Relaxed structures from a DFT study of the ligand transfer O* + NbCl5 → O-NbCl4* + Cl*, which hands Cl to a top Zr atom (originally bonded to 6 O) on bare monoclinic ZrO2(-111)

They can include metastable forms and reference structures, such as a clean host or a free molecule. Learned potentials proposed many of the starting structures, and made any amorphous part.

A slab (Cl5NbO72Zr36), relaxed in r2SCAN+rVV10 with the first 36 atoms held:
114
Lattice="11.9703 0 0 -4.9808 11.1149 0 0 0 25" pbc="T T F"
O 8.003 3.232 6
O 2.352 6.937 6
O -3.298 10.642 6
O 10.682 0.442 6.446
O 5.031 4.147 6.446
O -0.619 7.852 6.446
O 4.436 0.532 6.537
O -1.214 4.237 6.537
O 5.106 7.942 6.537
O 8.232 0.659 6.927
Zr 9.528 2.347 6.899
O 2.582 4.364 6.927
Zr 3.877 6.052 6.899
O -3.069 8.069 6.927
Zr -1.773 9.757 6.899
O 1.8 2.027 7.142
O 8.12 5.732 7.142
O 2.47 9.437 7.142
Zr 3.832 2.599 7.155
Zr -1.819 6.304 7.155
Zr 4.501 10.009 7.155
Zr 6.307 0.128 7.431
Zr 0.589 0.353 7.428
Zr 0.657 3.833 7.431
Zr 6.909 4.058 7.428
Zr 6.976 7.538 7.431
Zr 1.258 7.763 7.428
O 5.876 2.143 7.948
O 0.226 5.848 7.948
O 6.546 9.553 7.948
O -0.562 2.257 8.149
O 5.758 5.962 8.149
O 0.108 9.667 8.149
O 8.593 3.098 8.498
O 2.943 6.803 8.498
O -2.708 10.508 8.498
O 3.778 2.957 9.134
O -1.877 6.657 9.14
O 4.445 10.379 9.135
O 6.697 0.216 9.514
O 1.042 3.918 9.516
O 7.366 7.627 9.511
O 0.242 0.309 9.745
O 6.562 4.009 9.734
O 0.912 7.716 9.738
Zr 5.543 2.065 10.047
Zr -0.108 5.781 10.049
Zr 6.207 9.487 10.068
O 4.251 0.47 10.199
O -1.397 4.176 10.21
O 4.916 7.881 10.178
Zr -0.292 2.302 10.32
Zr 6.048 6.007 10.281
Zr 0.4 9.71 10.297
Zr 8.615 3.616 10.507
Zr 2.968 7.321 10.519
Zr -2.68 10.977 10.491
O 9.743 1.732 10.625
O 4.093 5.432 10.599
O -1.554 9.126 10.587
Zr 2.813 3.859 10.736
Zr 8.465 0.114 10.771
Zr -2.858 7.542 10.767
O 1.802 1.875 11.051
O 8.095 5.603 11.061
O 2.446 9.303 11.073
O 7.305 1.988 11.297
O 1.645 5.686 11.294
O -3.992 9.387 11.301
O 4.569 2.95 11.655
O -1.086 6.644 11.673
O 5.197 10.316 11.663
O 6.065 6.544 12.294
O 0.425 10.229 12.32
O -0.215 2.822 12.367
O 3.252 7.333 12.647
O -2.362 11.047 12.645
O 8.935 3.684 12.655
O 2.455 3.745 12.831
O 8.112 0.049 12.881
O -3.203 7.483 12.859
Zr 1.551 1.744 13.176
O 0.197 0.199 13.379
Zr 7.674 2.071 13.359
Zr 7.736 5.583 13.36
Zr 2.031 5.747 13.38
Zr 2.114 9.238 13.374
Zr -3.617 9.489 13.428
Zr 4.525 3.327 13.636
O 6.55 3.887 13.586
Zr -1.126 7.019 13.651
O 0.9 7.543 13.652
Zr 5.179 10.733 13.7
O 5.784 1.55 13.942
Zr -1.3 3.603 13.917
Zr 5.125 7.283 13.901
O 6.446 8.963 13.887
Zr -0.492 10.952 13.947
O 0.137 5.156 13.958
O 9.576 1.719 14.159
O 3.909 5.357 14.247
O -1.661 9.017 14.187
O 3.333 1.771 14.255
O -2.345 5.477 14.314
O 3.979 9.132 14.332
O 6.643 6.373 14.793
O 1.03 10.055 14.812
O 0.396 2.394 14.899
Cl -3.134 10.931 16.098
Cl 5.702 11.1 16.346
Nb 0.408 1.762 16.646
Cl -1.397 3.481 16.657
Cl 2.32 2.959 17.154
Cl -0.086 1.593 18.913

A slab (Cl5NbO72Zr36), relaxed in r2SCAN+rVV10 with the first 36 atoms held:
114
Lattice="11.9703 0 0 -4.9808 11.1149 0 0 0 25" pbc="T T F"
O 8.003 3.232 6
O 2.352 6.937 6
O -3.298 10.642 6
O 10.682 0.442 6.446
O 5.031 4.147 6.446
O -0.619 7.852 6.446
O 4.436 0.532 6.537
O -1.214 4.237 6.537
O 5.106 7.942 6.537
O 8.232 0.659 6.927
Zr 9.528 2.347 6.899
O 2.582 4.364 6.927
Zr 3.877 6.052 6.899
O -3.069 8.069 6.927
Zr -1.773 9.757 6.899
O 1.8 2.027 7.142
O 8.12 5.732 7.142
O 2.47 9.437 7.142
Zr 3.832 2.599 7.155
Zr -1.819 6.304 7.155
Zr 4.501 10.009 7.155
Zr 6.307 0.128 7.431
Zr 0.589 0.353 7.428
Zr 0.657 3.833 7.431
Zr 6.909 4.058 7.428
Zr 6.976 7.538 7.431
Zr 1.258 7.763 7.428
O 5.876 2.143 7.948
O 0.226 5.848 7.948
O 6.546 9.553 7.948
O -0.562 2.257 8.149
O 5.758 5.962 8.149
O 0.108 9.667 8.149
O 8.593 3.098 8.498
O 2.943 6.803 8.498
O -2.708 10.508 8.498
O 3.775 2.96 9.143
O -1.886 6.632 9.132
O 4.442 10.361 9.141
O 6.695 0.215 9.516
O 1.04 3.908 9.522
O 7.357 7.622 9.503
O 0.247 0.312 9.739
O 6.563 4.004 9.736
O 0.912 7.713 9.733
Zr 5.534 2.074 10.058
Zr -0.095 5.772 10.058
Zr 6.203 9.476 10.051
O 4.255 0.472 10.204
O 4.917 7.886 10.219
Zr -0.289 2.296 10.327
O -1.384 4.168 10.28
Zr 6.051 5.998 10.285
Zr 0.398 9.698 10.286
Zr 8.612 3.597 10.514
Zr 2.959 7.299 10.529
Zr -2.679 10.992 10.478
O 9.724 1.723 10.575
O 4.103 5.431 10.595
O -1.568 9.137 10.561
Zr -2.856 7.539 10.742
Zr 8.448 0.122 10.762
Zr 2.814 3.863 10.771
O 1.8 1.886 11.07
O 8.102 5.585 11.069
O 2.457 9.289 11.072
O 7.301 1.983 11.312
O 1.659 5.683 11.29
O -4.011 9.385 11.288
O -1.093 6.71 11.617
O 4.571 2.949 11.682
O 5.258 10.388 11.672
O 6.079 6.535 12.294
O 0.418 10.192 12.307
O -0.281 2.61 12.41
O -2.416 11.023 12.601
O 8.943 3.63 12.684
O 3.221 7.321 12.688
O -3.186 7.471 12.84
O 8.107 0.031 12.856
O 2.454 3.737 12.869
Zr 1.537 1.73 13.204
Zr 7.681 2.032 13.396
Zr 7.727 5.558 13.368
Zr 2.112 9.217 13.371
Zr -3.62 9.468 13.383
Zr 2.022 5.744 13.47
O 6.558 3.859 13.614
O -0.001 5.14 13.562
Zr -1.149 6.993 13.603
O 0.861 7.542 13.633
Zr 4.525 3.292 13.687
Zr 5.193 10.715 13.66
O 0.274 0.198 13.786
Zr -1.297 3.607 13.918
Zr 5.124 7.252 13.898
O 6.435 8.954 13.855
Zr -0.498 10.915 13.923
O 5.792 1.522 13.954
O 9.58 1.623 14.249
O 3.325 1.651 14.241
O 4.012 5.336 14.155
O -1.742 9.082 14.249
O -2.367 5.484 14.317
O 3.994 9.157 14.34
O 6.659 6.382 14.795
O 1.028 10.037 14.803
O 0.717 2.853 14.905
Cl 1.502 5.651 16.093
Cl -1.348 3.663 16.561
Nb 1.15 3.173 16.682
Cl 3.5 3.217 16.744
Cl 1.044 0.936 17.23
Cl 0.803 3.906 18.86

A slab (Cl5NbO72Zr36), relaxed in r2SCAN+rVV10 with the first 36 atoms held:
114
Lattice="11.9703 0 0 -4.9808 11.1149 0 0 0 25" pbc="T T F"
O 8.003 3.232 6
O 2.352 6.937 6
O -3.298 10.642 6
O 10.682 0.442 6.446
O 5.031 4.147 6.446
O -0.619 7.852 6.446
O 4.436 0.532 6.537
O -1.214 4.237 6.537
O 5.106 7.942 6.537
O 8.232 0.659 6.927
Zr 9.528 2.347 6.899
O 2.582 4.364 6.927
Zr 3.877 6.052 6.899
O -3.069 8.069 6.927
Zr -1.773 9.757 6.899
O 1.8 2.027 7.142
O 8.12 5.732 7.142
O 2.47 9.437 7.142
Zr 3.832 2.599 7.155
Zr -1.819 6.304 7.155
Zr 4.501 10.009 7.155
Zr 6.307 0.128 7.431
Zr 0.589 0.353 7.428
Zr 0.657 3.833 7.431
Zr 6.909 4.058 7.428
Zr 6.976 7.538 7.431
Zr 1.258 7.763 7.428
O 5.876 2.143 7.948
O 0.226 5.848 7.948
O 6.546 9.553 7.948
O -0.562 2.257 8.149
O 5.758 5.962 8.149
O 0.108 9.667 8.149
O 8.593 3.098 8.498
O 2.943 6.803 8.498
O -2.708 10.508 8.498
O 3.772 2.963 9.141
O -1.874 6.669 9.126
O 4.44 10.355 9.134
O 6.699 0.225 9.512
O 1.046 3.912 9.52
O 7.354 7.625 9.509
O 0.25 0.315 9.734
O 6.557 4.004 9.735
O 0.906 7.71 9.739
Zr 5.536 2.073 10.049
Zr 6.218 9.478 10.047
Zr -0.105 5.774 10.066
O 4.247 0.473 10.177
O -1.389 4.159 10.203
O 4.923 7.875 10.248
Zr -0.272 2.293 10.308
Zr 6.011 6.007 10.284
Zr 0.412 9.71 10.295
Zr 8.637 3.568 10.479
Zr 2.94 7.295 10.519
Zr -2.683 11.022 10.52
O 9.735 1.723 10.579
O 4.082 5.422 10.58
O -1.534 9.141 10.627
Zr -2.833 7.578 10.731
Zr 8.44 0.121 10.763
Zr 2.785 3.844 10.783
O 8.089 5.588 11.013
O 1.786 1.897 11.09
O 2.471 9.287 11.063
O 7.316 1.999 11.32
O 1.652 5.681 11.313
O -3.996 9.403 11.287
O -1.162 6.586 11.636
O 5.25 10.4 11.627
O 4.548 2.926 11.661
O 0.49 10.348 12.271
O -0.264 2.716 12.366
O 6.056 6.411 12.38
O 8.972 3.712 12.663
O 3.324 7.316 12.669
O -2.426 11.057 12.657
O -3.195 7.457 12.823
O 8.109 0.049 12.854
O 2.434 3.767 12.901
Zr 7.792 5.461 13.092
O 0.847 7.616 13.215
Zr 1.477 1.791 13.358
Zr 7.736 2.075 13.408
Zr 2.109 9.263 13.402
Zr -3.624 9.44 13.433
Zr 2.022 5.765 13.496
Zr 4.556 3.289 13.633
O 6.587 3.897 13.567
Zr -1.062 7.123 13.614
Zr 5.216 10.69 13.603
O 6.376 8.793 13.685
O 0.253 0.098 13.752
O 0.045 5.269 13.908
Zr 4.959 7.269 13.906
Zr -0.493 10.989 13.871
O 5.848 1.555 13.958
Zr -1.125 3.456 14.034
O 4.137 5.259 14.105
O -1.608 9.097 14.069
O 9.658 1.589 14.156
O 3.349 1.724 14.325
O 4.019 9.201 14.309
O -2.528 5.645 14.435
O 0.412 2.63 14.844
O 0.985 10.03 14.79
O 6.984 6.276 15.023
Cl 2.551 7.03 15.662
Nb 8.505 6.236 16.061
Cl -3.819 8.693 16.14
Cl 8.843 3.689 16.207
Cl -1.149 6.972 16.47
Cl 7.794 5.951 18.222

A slab (Cl5NbO72Zr36), relaxed in r2SCAN+rVV10 with the first 36 atoms held:
114
Lattice="11.9703 0 0 -4.9808 11.1149 0 0 0 25" pbc="T T F"
O 8.003 3.232 6
O 2.352 6.937 6
O -3.298 10.642 6
O 10.682 0.442 6.446
O 5.031 4.147 6.446
O -0.619 7.852 6.446
O 4.436 0.532 6.537
O -1.214 4.237 6.537
O 5.106 7.942 6.537
O 8.232 0.659 6.927
Zr 9.528 2.347 6.899
O 2.582 4.364 6.927
Zr 3.877 6.052 6.899
O -3.069 8.069 6.927
Zr -1.773 9.757 6.899
O 1.8 2.027 7.142
O 8.12 5.732 7.142
O 2.47 9.437 7.142
Zr 3.832 2.599 7.155
Zr -1.819 6.304 7.155
Zr 4.501 10.009 7.155
Zr 6.307 0.128 7.431
Zr 0.589 0.353 7.428
Zr 0.657 3.833 7.431
Zr 6.909 4.058 7.428
Zr 6.976 7.538 7.431
Zr 1.258 7.763 7.428
O 5.876 2.143 7.948
O 0.226 5.848 7.948
O 6.546 9.553 7.948
O -0.562 2.257 8.149
O 5.758 5.962 8.149
O 0.108 9.667 8.149
O 8.593 3.098 8.498
O 2.943 6.803 8.498
O -2.708 10.508 8.498
O 3.772 2.946 9.137
O -1.886 6.627 9.135
O 4.443 10.36 9.136
O 6.689 0.211 9.519
O 1.035 3.917 9.518
O 7.365 7.63 9.511
O 0.238 0.303 9.738
O 6.563 4.002 9.737
O 0.909 7.711 9.731
Zr 5.532 2.074 10.058
Zr -0.097 5.773 10.051
Zr 6.209 9.479 10.051
O 4.264 0.459 10.24
O 4.917 7.884 10.195
Zr -0.303 2.299 10.321
O -1.389 4.164 10.28
Zr 6.053 6 10.279
Zr 0.395 9.696 10.312
Zr 8.612 3.59 10.523
Zr 2.961 7.303 10.52
Zr -2.672 10.98 10.481
O 9.722 1.714 10.578
O 4.102 5.434 10.588
O -1.575 9.131 10.553
Zr 8.441 0.114 10.754
Zr 2.816 3.87 10.753
Zr -2.855 7.538 10.751
O 1.786 1.88 11.022
O 8.111 5.574 11.064
O 2.448 9.287 11.062
O 7.299 1.979 11.314
O 1.651 5.687 11.298
O -3.993 9.414 11.309
O -1.07 6.703 11.626
O 4.562 2.958 11.657
O 5.225 10.35 11.657
O 6.095 6.559 12.271
O -0.281 2.622 12.418
O 0.375 10.06 12.369
O 8.925 3.611 12.712
O 3.208 7.335 12.665
O -2.361 11.096 12.669
O 2.442 3.733 12.831
O -3.211 7.472 12.821
O 3.071 11.11 12.836
Zr 1.462 1.735 13.116
Zr 7.658 1.997 13.39
Zr 7.743 5.567 13.352
Zr 2.12 9.172 13.355
Zr -3.594 9.475 13.405
Zr 2.02 5.715 13.454
O 0.237 0.176 13.64
O 6.569 3.846 13.583
Zr -1.127 6.985 13.608
Zr 5.181 10.699 13.637
Zr 4.587 3.38 13.663
O 0.038 5.087 13.697
O 0.907 7.482 13.766
O 5.692 1.489 13.859
Zr 5.145 7.269 13.88
O 6.473 8.947 13.892
Zr -1.357 3.607 14.016
Zr -0.474 10.845 14.048
O 4.045 5.367 14.068
O 9.565 1.542 14.155
O -1.68 8.977 14.171
O -2.367 5.514 14.274
O 4 9.134 14.328
O 3.174 1.91 14.421
O 6.652 6.359 14.776
O 1.07 10.014 14.844
O 0.761 2.524 15.029
Nb 2.24 2.507 16.088
Cl 1.888 4.96 16.137
Cl -2.329 11.098 16.257
Cl 10.179 3.489 16.398
Cl 4.578 3.236 16.465
Cl 1.503 2.234 18.229

A slab (Cl5NbO72Zr36), relaxed in r2SCAN+rVV10 with the first 36 atoms held:
114
Lattice="11.9703 0 0 -4.9808 11.1149 0 0 0 25" pbc="T T F"
O 8.003 3.232 6
O 2.352 6.937 6
O -3.298 10.642 6
O 10.682 0.442 6.446
O 5.031 4.147 6.446
O -0.619 7.852 6.446
O 4.436 0.532 6.537
O -1.214 4.237 6.537
O 5.106 7.942 6.537
O 8.232 0.659 6.927
Zr 9.528 2.347 6.899
O 2.582 4.364 6.927
Zr 3.877 6.052 6.899
O -3.069 8.069 6.927
Zr -1.773 9.757 6.899
O 1.8 2.027 7.142
O 8.12 5.732 7.142
O 2.47 9.437 7.142
Zr 3.832 2.599 7.155
Zr -1.819 6.304 7.155
Zr 4.501 10.009 7.155
Zr 6.307 0.128 7.431
Zr 0.589 0.353 7.428
Zr 0.657 3.833 7.431
Zr 6.909 4.058 7.428
Zr 6.976 7.538 7.431
Zr 1.258 7.763 7.428
O 5.876 2.143 7.948
O 0.226 5.848 7.948
O 6.546 9.553 7.948
O -0.562 2.257 8.149
O 5.758 5.962 8.149
O 0.108 9.667 8.149
O 8.593 3.098 8.498
O 2.943 6.803 8.498
O -2.708 10.508 8.498
O 3.781 2.97 9.124
O -1.876 6.66 9.139
O 4.444 10.388 9.141
O 6.703 0.212 9.514
O 1.039 3.917 9.512
O 7.367 7.634 9.511
O 0.243 0.313 9.739
O 6.554 4.008 9.735
O 0.921 7.724 9.737
Zr -0.111 5.78 10.043
Zr 5.556 2.061 10.056
Zr 6.204 9.491 10.058
O 4.252 0.461 10.167
O -1.397 4.175 10.225
O 4.915 7.884 10.167
Zr -0.298 2.308 10.313
Zr 6.057 6.008 10.295
Zr 0.4 9.711 10.294
Zr 8.591 3.607 10.51
Zr 2.973 7.33 10.52
Zr -2.673 10.977 10.478
O 9.75 1.734 10.616
O 4.107 5.431 10.632
O -1.552 9.127 10.597
Zr 2.816 3.862 10.715
Zr 8.449 0.142 10.791
Zr -2.867 7.539 10.771
O 1.792 1.876 11.048
O 8.107 5.602 11.056
O 2.455 9.313 11.091
O 7.31 1.986 11.301
O 1.647 5.693 11.288
O -3.992 9.403 11.304
O 4.49 2.868 11.63
O -1.072 6.656 11.66
O 5.209 10.332 11.666
O 6.109 6.625 12.284
O 0.442 10.263 12.314
O -0.186 2.836 12.395
O 8.962 3.673 12.641
O 3.267 7.343 12.644
O -2.342 11.07 12.629
O 2.461 3.75 12.824
O 8.107 0.086 12.913
O -3.201 7.487 12.86
Zr 1.587 1.756 13.147
O 6.47 3.933 13.223
Zr 7.73 5.567 13.397
Zr 2.032 5.75 13.372
Zr 2.134 9.257 13.372
Zr -3.588 9.492 13.423
O 0.255 0.232 13.486
Zr 7.698 2.11 13.473
Zr 4.53 3.352 13.593
Zr -1.099 7.046 13.625
O 0.926 7.555 13.654
Zr 5.214 10.729 13.665
Zr -1.355 3.612 13.863
Zr 5.131 7.299 13.881
O 6.48 8.967 13.903
Zr -0.47 10.981 13.937
O 5.779 1.608 13.954
O 9.788 1.638 14.031
O 0.162 5.137 13.988
O 3.909 5.358 14.234
O -1.627 9.037 14.154
O 3.301 1.781 14.299
O -2.29 5.524 14.259
O 3.992 9.141 14.334
O 6.609 6.339 14.8
O 1.038 10.081 14.811
O 0.407 2.458 15.108
Cl 8.212 3.379 15.659
Cl -3.146 10.655 16.096
Cl 5.712 10.999 16.499
Nb 0.464 1.525 16.612
Cl 2.348 2.247 17.71
Cl -0.902 2.735 17.993
